Relaxed point defects in Sc4SeS5 (C2/m)

Each is one defect in a periodic cell, named by the atoms that it adds and removes. Nearby atoms may have rearranged, and its site needn't be the most stable one. Unless it was free, the lattice is the bulk crystal's, which may come from another functional.

Sc in place of one S atom (S24Sc21Se5, charge +3), loosely relaxed in r2SCAN:
50
Lattice="8.0656 -5.5981 -0.0154 -2.0273 -7.4641 7.3779 -6.0383 -5.5981 -7.3625" pbc="T T T"
S -0.927 -9.333 -6.369
Sc 1.398 -9.266 -5.484
S 3.88 -9.399 -4.899
S -4.19 -7.368 -4.88
S 0.955 -7.444 -3.725
Sc -4.492 -5.592 -3.083
S -1.997 -13.052 -2.477
S -1.998 -9.325 -2.441
S 6.03 -7.496 -2.412
S -2.094 -5.581 -2.396
Sc 0.371 -13.116 -1.983
Sc 0.38 -9.267 -1.986
Sc 0.501 -5.594 -2.031
S 2.91 -12.983 -1.18
S 2.898 -9.429 -1.201
S -5.249 -11.165 -0.979
S 2.811 -5.585 -0.987
Sc -2.73 -14.917 -0.913
Sc -2.714 -11.212 -0.899
Sc 5.352 -5.579 -0.937
Sc -2.644 -7.534 -0.755
Sc 5.393 -9.261 -0.748
Se -0.021 -11.196 -0.055
Se -0.026 -14.929 -0.018
Se -0.007 -7.455 -0.012
Se 7.989 -5.595 -0.017
Se -0.032 -3.733 -0.006
Sc -5.427 -13.052 0.757
Sc 2.649 -11.196 0.832
Sc -5.433 -9.359 0.894
Sc 2.601 -7.403 0.902
Sc 2.625 -3.747 0.869
S -2.938 -13.064 0.959
S -2.941 -9.361 1.004
S 5.102 -7.405 1.03
S -2.905 -5.619 1.021
Sc -0.52 -13.042 1.947
Sc 7.451 -7.528 1.909
Sc -0.492 -9.346 1.985
Sc -0.526 -5.6 2.023
S 1.94 -13.07 2.333
S 1.947 -9.333 2.344
S 1.925 -5.579 2.427
S -1.053 -11.21 3.674
S 6.997 -9.324 3.669
S -1.029 -7.478 3.684
S 4.009 -11.19 4.921
Sc 6.433 -11.222 5.343
Sc -1.627 -9.324 5.357
S 0.784 -9.352 6.401

Sc in place of one S atom (S24Sc21Se5, charge +5), relaxed in r2SCAN:
50
Lattice="8.0656 -5.5981 -0.0154 -2.0273 -7.4641 7.3779 -6.0383 -5.5981 -7.3625" pbc="T T T"
S -0.94 -8.958 -6.257
Sc 1.444 -13.053 -5.359
Sc 1.556 -9.326 -5.397
S -4.008 -7.406 -5.001
Sc -1.678 -7.541 -4.16
S 1.025 -14.892 -3.686
S 0.988 -11.184 -3.682
S 0.938 -7.419 -3.712
S -1.884 -9.232 -2.48
S -1.948 -5.672 -2.507
S -2.005 -13.04 -2.308
Sc 0.507 -13.058 -1.949
Sc 0.665 -9.371 -1.894
Sc 0.547 -5.542 -1.95
Sc -2.705 -15.098 -1.158
Sc -2.692 -11.038 -1.079
Sc 5.366 -5.751 -1.084
S 2.917 -13.05 -0.994
S -5.168 -11.202 -1.019
S 2.928 -9.302 -0.998
S 2.892 -5.609 -1.045
Sc 5.415 -9.308 -0.891
Sc -2.675 -7.421 -0.689
Se 7.915 -5.574 -0.053
Se -0.086 -14.872 0.032
Se -0.051 -11.222 0.029
Se 0.035 -7.455 0.003
Se -0.011 -3.698 -0.022
Sc -5.74 -12.982 0.682
Sc 2.615 -3.755 0.709
Sc -5.358 -9.345 0.829
Sc 2.736 -11.152 0.866
S -2.849 -9.437 0.93
Sc 2.68 -7.44 0.936
S 5.209 -7.422 0.913
S -2.827 -5.542 0.986
Sc -0.406 -9.303 1.997
Sc -0.405 -5.59 2.009
Sc -0.071 -13.021 2.101
S 1.942 -16.819 2.366
S 2.005 -9.328 2.439
S 2.022 -5.511 2.4
S 2.218 -13.071 2.471
S -1.012 -11.227 3.644
S -1.015 -7.444 3.664
S 4.096 -11.311 4.833
S -3.982 -9.425 4.85
Sc -1.542 -9.337 5.305
Sc -1.543 -5.572 5.333
S 0.844 -9.237 6.339

Sc in place of one S atom (S24Sc21Se5, charge +4, atomic moments summing to 0.4 μB), loosely relaxed in r2SCAN:
50
Lattice="8.0656 -5.5981 -0.0154 -2.0273 -7.4641 7.3779 -6.0383 -5.5981 -7.3625" pbc="T T T"
S -0.923 -9.338 -6.373
Sc 1.389 -9.211 -5.541
S 3.846 -9.414 -4.895
S -4.226 -7.365 -4.871
S 0.949 -7.452 -3.726
Sc -4.393 -5.596 -3.071
S -1.989 -13.05 -2.487
S -1.988 -9.315 -2.442
S 6.03 -7.502 -2.42
S -2.055 -5.585 -2.382
Sc 0.539 -5.587 -2.04
Sc 0.35 -13.163 -1.945
Sc 0.356 -9.204 -1.922
S 2.9 -12.97 -1.207
S 2.891 -9.447 -1.227
S -5.258 -11.158 -0.966
S 2.818 -5.587 -0.972
Sc 5.355 -5.581 -0.953
Sc -2.752 -14.919 -0.931
Sc -2.723 -11.213 -0.902
Sc 5.388 -9.253 -0.747
Sc -2.655 -7.54 -0.734
Se -0.022 -11.192 -0.062
Se -0.022 -14.925 -0.02
Se -0.009 -7.434 -0.001
Se 7.984 -5.598 -0.01
Se -0.027 -3.754 -0.019
Sc -5.426 -13.059 0.749
Sc 2.649 -11.2 0.834
S -2.937 -13.068 0.949
Sc -5.414 -9.36 0.912
Sc 2.601 -7.388 0.929
Sc 2.632 -3.753 0.876
S -2.932 -9.367 1.009
S 5.106 -7.402 1.032
S -2.906 -5.614 1.018
Sc 7.449 -7.593 1.84
Sc -0.526 -13.031 1.951
Sc -0.481 -9.341 1.993
Sc -0.534 -5.606 2.033
S 1.93 -13.072 2.333
S 1.95 -9.334 2.345
S 1.919 -5.568 2.447
S -1.05 -11.204 3.67
S 6.992 -9.316 3.662
S -1.029 -7.48 3.689
S 4.011 -11.188 4.911
Sc 6.427 -11.229 5.336
Sc -1.635 -9.321 5.351
S 0.771 -9.362 6.407

Sc in place of one Se atom (S25Sc21Se4, charge +5), loosely relaxed in r2SCAN:
50
Lattice="8.0656 -5.5981 -0.0154 -2.0273 -7.4641 7.3779 -6.0383 -5.5981 -7.3625" pbc="T T T"
S -0.747 -9.392 -6.026
Sc 1.818 -9.475 -5.213
Sc -0.714 -13.01 -4.201
S 1.269 -7.495 -3.599
S 0.891 -14.928 -3.539
S 1.06 -11.351 -3.525
S -1.798 -5.734 -2.499
S -1.898 -9.407 -2.412
S -1.835 -1.764 -2.268
S -1.866 -13.191 -2.115
Sc 0.516 -9.385 -1.955
Sc 0.571 -5.62 -1.934
Sc 0.815 -13.148 -1.617
S 2.998 -9.392 -1.133
S -5.024 -11.197 -1.021
S -4.942 -7.541 -0.981
S 3.189 -5.663 -0.989
Sc -2.538 -3.937 -0.999
Sc -2.459 -7.536 -0.829
Sc -2.494 -11.13 -0.738
Sc -2.576 -15.01 -0.489
Sc 5.866 -5.631 -0.247
Se 0.161 -3.771 0.02
S -7.799 -13.042 0.118
Se 0.115 -11.2 0.111
Se 0.11 -7.483 0.056
Se 0.107 -15.038 0.174
Sc 2.88 -11.109 0.727
Sc 2.674 -7.608 0.745
Sc -5.287 -12.88 0.781
Sc -5.167 -9.432 0.843
S 5.21 -7.755 0.846
Sc 2.794 -3.997 0.824
S -2.718 -5.63 0.976
S -2.711 -9.336 1.108
S -2.84 -13.05 1.153
Sc -0.554 -13.089 2.078
S 2 -13.057 2.119
Sc -0.284 -9.324 2.117
Sc -0.352 -5.52 2.062
S 2.216 -9.366 2.428
S 2.154 -5.72 2.43
S -5.854 -11.234 2.522
S -0.77 -11.194 3.821
S -0.859 -7.465 3.793
Sc 2.629 -13.103 4.38
S 4.071 -11.313 5.215
Sc -1.428 -5.666 5.494
Sc -1.327 -9.319 5.556
S 0.97 -9.387 6.691
